Relaxed structures: P4/nmm NdOCl(001) on I-42d AgGaS2(101)

4 cells of NdOCl(001) on 2 of AgGaS2(101), with [110] along [010]; the film is strained by +3.5% and +0.6% in the plane and −2.2% along its normal. The learned potential PET-MAD placed the film on the substrate, for up to three pairs of terminations. DFT then relaxed up to 6 Å on each side of the interface, with the rest of the substrate held and the rest of the film rigid, and the same atoms of each slab alone.

The interface (20 Ag, 24 Cl, 20 Ga, 24 Nd, 24 O and 40 S atoms), relaxed in r2SCAN+rVV10:
152
Lattice="5.7346 0 0 0 11.8003 0 0 0 60.48" pbc="T T F"
S 4.384 3.413 7.832
S 1.516 9.313 7.832
S 1.589 1.16 8.628
S 4.456 7.06 8.628
Ga 5.394 5.062 8.843
Ga 2.527 10.963 8.843
Ga 2.873 2.864 9.398
Ga 0.005 8.764 9.398
S 1.555 4.713 9.958
S 4.422 10.613 9.958
Ag 0.126 0.816 10.667
Ag 2.994 6.716 10.667
S 4.058 2.475 11.337
S 1.191 8.375 11.337
Ag 5.728 4.291 11.93
Ag 2.861 10.191 11.93
S 1.434 0.329 12.785
S 4.301 6.229 12.785
Ga 2.867 2.046 13.221
Ga 0 7.947 13.221
S 1.651 3.87 13.848
S 4.518 9.77 13.848
Ga 2.867 5.693 14.474
Ga 0 11.593 14.474
S 4.301 1.511 14.911
S 1.434 7.411 14.911
Ag 0 3.44 15.727
Ag 2.867 9.34 15.727
S 4.084 5.263 16.354
S 1.216 11.163 16.354
Ag 2.867 1.186 16.98
Ag 0 7.087 16.98
S 1.434 3.115 17.797
S 4.301 9.015 17.797
Ga 2.867 4.833 18.233
Ga 0 10.733 18.233
S 4.518 0.756 18.86
S 1.651 6.657 18.86
Ga 0 2.58 19.486
Ga 2.867 8.48 19.486
S 4.301 4.298 19.923
S 1.434 10.198 19.923
Ag 2.867 0.326 20.739
Ag 0 6.227 20.739
S 1.216 2.15 21.366
S 4.084 8.05 21.366
Ag 2.867 3.973 21.992
Ag 0 9.873 21.992
S 4.301 0.002 22.809
S 1.434 5.902 22.809
Ga 0 1.72 23.245
Ga 2.867 7.62 23.245
S 4.518 3.543 23.872
S 1.651 9.443 23.872
Ga 0 5.367 24.498
Ga 2.867 11.267 24.498
S 1.434 1.184 24.935
S 4.301 7.085 24.935
Ag 2.867 3.113 25.751
Ag 0 9.014 25.751
S 1.216 4.937 26.378
S 4.084 10.837 26.378
Ag 5.69 0.894 26.981
Ag 2.937 6.707 27.055
S 4.293 2.815 27.848
S 1.453 8.656 27.801
Ga 2.853 10.387 28.236
Ga 0.025 4.5 28.281
S 1.662 0.445 28.812
S 4.565 6.333 28.963
Ga 2.936 2.19 29.596
Ga 0.081 8.186 29.565
S 4.372 9.945 29.874
S 1.541 4.027 29.961
Ag 5.578 0.329 30.443
Ag 2.603 6.322 30.487
Ag 5.592 3.05 31.331
S 3.736 1.548 31.576
S 0.892 7.746 31.595
Ag 2.898 9.028 31.559
Cl 1.523 0.234 33.94
Cl 4.38 9.313 33.908
Cl 4.777 3.587 34.04
Cl 1.899 6.031 34.081
Nd 4.589 0.351 35.338
Nd 1.722 9.238 35.343
Nd 1.724 3.365 35.411
Nd 4.593 6.234 35.409
O 0.282 1.838 36.501
O 3.162 1.838 36.469
O 0.289 7.759 36.475
O 3.155 7.759 36.51
O 0.264 10.686 36.51
O 3.141 10.698 36.509
O 0.307 4.8 36.602
O 3.181 4.785 36.6
Nd 1.715 0.373 37.638
Nd 4.598 3.293 37.688
Nd 1.732 6.297 37.678
Nd 4.583 9.217 37.656
Cl 4.59 0.37 38.981
Cl 1.723 3.32 38.981
Cl 4.59 6.27 38.981
Cl 1.723 9.22 38.981
Cl 1.724 0.372 40.692
Cl 4.591 3.322 40.692
Cl 1.724 6.272 40.692
Cl 4.591 9.222 40.692
Nd 4.589 0.373 42.002
Nd 1.722 3.323 42.002
Nd 4.589 6.273 42.002
Nd 1.722 9.223 42.002
O 0.287 1.847 43.143
O 3.155 1.847 43.144
O 0.287 4.797 43.144
O 3.154 4.797 43.143
O 0.287 7.747 43.143
O 3.155 7.747 43.144
O 0.287 10.697 43.144
O 3.154 10.697 43.143
Nd 1.722 0.374 44.285
Nd 4.59 3.324 44.285
Nd 1.722 6.274 44.285
Nd 4.59 9.224 44.285
Cl 4.59 0.37 45.596
Cl 1.723 3.32 45.596
Cl 4.59 6.27 45.596
Cl 1.723 9.22 45.596
Cl 1.724 0.372 47.306
Cl 4.591 3.322 47.306
Cl 1.724 6.272 47.306
Cl 4.591 9.222 47.306
Nd 4.591 0.374 48.681
Nd 1.724 3.325 48.681
Nd 4.591 6.275 48.681
Nd 1.724 9.225 48.681
O 0.292 1.85 49.88
O 3.16 1.848 49.881
O 0.293 4.798 49.881
O 3.159 4.8 49.88
O 3.16 7.748 49.881
O 0.292 7.75 49.88
O 0.293 10.698 49.881
O 3.159 10.7 49.88
Nd 1.726 0.377 51.086
Nd 4.593 3.327 51.086
Nd 1.726 6.277 51.086
Nd 4.593 9.228 51.086
Cl 4.592 0.369 52.5
Cl 1.725 3.32 52.5
Cl 4.592 6.27 52.5
Cl 1.725 9.22 52.5

The strained slab of P4/nmm NdOCl(001) alone (24 Cl, 24 Nd and 24 O atoms), relaxed in r2SCAN+rVV10:
72
Lattice="5.7346 0 0 0 11.8003 0 0 0 32" pbc="T T F"
Cl 1.724 0.367 6.826
Cl 4.59 3.317 6.826
Cl 1.723 6.269 6.826
Cl 4.59 9.218 6.826
Nd 4.59 0.373 8.228
Nd 1.723 3.323 8.228
Nd 4.59 6.274 8.228
Nd 1.723 9.224 8.228
O 0.289 1.847 9.373
O 3.156 1.847 9.373
O 0.289 4.797 9.373
O 3.156 4.797 9.373
O 0.289 7.747 9.373
O 3.156 7.747 9.373
O 0.289 10.697 9.373
O 3.156 10.698 9.373
Nd 1.723 0.372 10.518
Nd 4.59 3.323 10.517
Nd 1.723 6.272 10.517
Nd 4.59 9.223 10.518
Cl 4.59 0.371 11.837
Cl 1.722 3.321 11.837
Cl 4.59 6.271 11.837
Cl 1.722 9.221 11.837
Cl 1.723 0.373 13.548
Cl 4.59 3.323 13.548
Cl 1.723 6.273 13.548
Cl 4.59 9.223 13.548
Nd 4.589 0.374 14.858
Nd 1.721 3.324 14.858
Nd 4.589 6.274 14.858
Nd 1.721 9.224 14.858
O 0.286 1.848 15.999
O 3.154 1.848 16
O 0.287 4.798 16
O 3.154 4.798 15.999
O 0.286 7.748 15.999
O 3.154 7.748 16
O 0.287 10.698 16
O 3.154 10.698 15.999
Nd 1.722 0.375 17.14
Nd 4.589 3.325 17.14
Nd 1.722 6.275 17.14
Nd 4.589 9.225 17.14
Cl 4.59 0.371 18.452
Cl 1.722 3.321 18.452
Cl 4.59 6.271 18.452
Cl 1.722 9.221 18.452
Cl 1.723 0.373 20.163
Cl 4.59 3.323 20.163
Cl 1.723 6.273 20.163
Cl 4.59 9.223 20.163
Nd 4.591 0.376 21.537
Nd 1.723 3.326 21.537
Nd 4.591 6.276 21.537
Nd 1.723 9.226 21.537
O 3.159 1.849 22.737
O 0.291 1.851 22.736
O 0.292 4.799 22.737
O 3.159 4.801 22.736
O 3.159 7.749 22.737
O 0.291 7.751 22.736
O 0.292 10.699 22.737
O 3.159 10.701 22.736
Nd 1.725 0.379 23.942
Nd 4.592 3.329 23.942
Nd 1.725 6.279 23.942
Nd 4.592 9.229 23.942
Cl 4.592 0.371 25.356
Cl 1.724 3.321 25.356
Cl 4.592 6.271 25.356
Cl 1.724 9.221 25.356

The interface (20 Ag, 24 Cl, 20 Ga, 24 Nd, 24 O and 40 S atoms), relaxed in r2SCAN+rVV10:
152
Lattice="5.7346 0 0 0 11.8003 0 0 0 60.48" pbc="T T F"
S 0.87 5.686 7.912
S 3.737 11.586 7.912
Ag 2.686 4.28 8.372
Ag 5.554 10.181 8.372
Ag 5.454 1.109 9.156
Ag 2.586 7.009 9.156
S 4.417 3.369 9.686
S 1.55 9.27 9.686
Ga 0.081 5.209 9.95
Ga 2.948 11.109 9.95
S 1.679 1.091 10.677
S 4.546 6.991 10.677
Ga 2.863 2.936 11.33
Ga 5.731 8.836 11.33
S 1.426 4.65 11.746
S 4.293 10.55 11.746
Ag 0.019 0.664 12.551
Ag 2.886 6.564 12.551
S 4.084 2.476 13.194
S 1.216 8.376 13.194
Ag 0 4.3 13.82
Ag 2.867 10.2 13.82
S 1.434 0.329 14.636
S 4.301 6.229 14.636
Ga 2.867 2.046 15.073
Ga 0 7.947 15.073
S 1.651 3.87 15.7
S 4.518 9.77 15.7
Ga 2.867 5.693 16.326
Ga 0 11.593 16.326
S 4.301 1.511 16.763
S 1.434 7.411 16.763
Ag 0 3.44 17.579
Ag 2.867 9.34 17.579
S 4.084 5.263 18.206
S 1.216 11.163 18.206
Ag 2.867 1.186 18.832
Ag 0 7.087 18.832
S 1.434 3.115 19.648
S 4.301 9.015 19.648
Ga 2.867 4.833 20.085
Ga 0 10.733 20.085
S 4.518 0.756 20.712
S 1.651 6.657 20.712
Ga 0 2.58 21.338
Ga 2.867 8.48 21.338
S 4.301 4.298 21.775
S 1.434 10.198 21.775
Ag 2.867 0.326 22.591
Ag 0 6.227 22.591
S 1.216 2.15 23.218
S 4.084 8.05 23.218
Ag 2.867 3.973 23.844
Ag 0 9.873 23.844
S 4.301 0.002 24.66
S 1.434 5.902 24.66
Ga 0 1.72 25.097
Ga 2.867 7.62 25.097
S 4.518 3.543 25.723
S 1.651 9.443 25.723
Ga 0 5.367 26.35
Ga 2.867 11.267 26.35
S 1.436 1.185 26.798
S 4.347 7.12 26.771
Ag 2.923 3.104 27.657
Ag 0.085 9.032 27.714
S 4.098 10.839 28.191
S 1.132 4.832 28.271
Ag 2.997 6.4 28.761
Ag 0.121 0.756 28.942
S 1.681 8.499 29.607
S 4.324 2.685 29.732
Ga 2.913 10.42 30.108
Ga 5.698 4.474 30.221
Ga 5.462 8.201 30.61
S 4.423 6.253 30.837
S 1.62 0.279 30.916
Ga 2.663 2.242 31.174
S 4.601 9.98 31.526
S 1.339 3.873 31.919
Cl 3.524 2.137 33.518
Cl 0.096 6.073 33.988
Cl 2.872 8.581 34.026
Cl 0.31 11.542 34.097
Nd 0.206 2.705 35.227
Nd 3.05 5.84 35.283
Nd 3.075 11.543 35.324
Nd 0.2 8.669 35.374
O 1.647 4.222 36.308
O 4.487 4.213 36.315
O 1.668 1.315 36.414
O 4.505 1.304 36.432
O 1.619 7.176 36.54
O 4.47 7.187 36.526
O 1.64 10.132 36.538
O 4.49 10.131 36.507
Nd 3.075 2.786 37.547
Nd 0.184 5.662 37.545
Nd 0.207 11.632 37.588
Nd 3.058 8.663 37.672
Cl 0.198 2.759 38.91
Cl 3.065 5.709 38.91
Cl 0.198 8.659 38.91
Cl 3.065 11.609 38.91
Cl 3.066 2.761 40.62
Cl 0.199 5.711 40.62
Cl 3.066 8.661 40.62
Cl 0.199 11.611 40.62
Nd 0.197 2.762 41.931
Nd 3.064 5.712 41.931
Nd 0.197 8.662 41.931
Nd 3.064 11.612 41.931
O 1.63 1.286 43.072
O 4.497 1.286 43.071
O 1.629 4.236 43.071
O 4.497 4.236 43.072
O 1.63 7.186 43.072
O 4.497 7.186 43.071
O 1.629 10.136 43.071
O 4.497 10.136 43.072
Nd 3.065 2.763 44.213
Nd 0.197 5.713 44.213
Nd 3.065 8.663 44.213
Nd 0.197 11.613 44.213
Cl 0.198 2.759 45.524
Cl 3.065 5.709 45.524
Cl 0.198 8.659 45.524
Cl 3.065 11.609 45.524
Cl 3.066 2.761 47.235
Cl 0.199 5.711 47.235
Cl 3.066 8.661 47.235
Cl 0.199 11.611 47.235
Nd 0.199 2.764 48.61
Nd 3.066 5.713 48.61
Nd 0.199 8.664 48.61
Nd 3.066 11.614 48.61
O 1.635 1.287 49.81
O 4.502 1.289 49.808
O 1.634 4.239 49.808
O 4.502 4.237 49.81
O 1.635 7.187 49.81
O 4.502 7.189 49.808
O 1.634 10.139 49.808
O 4.502 10.137 49.81
Nd 3.068 2.766 51.014
Nd 0.201 5.716 51.014
Nd 3.068 8.666 51.014
Nd 0.201 11.617 51.014
Cl 0.2 2.759 52.428
Cl 3.067 5.709 52.428
Cl 0.2 8.659 52.428
Cl 3.067 11.609 52.428
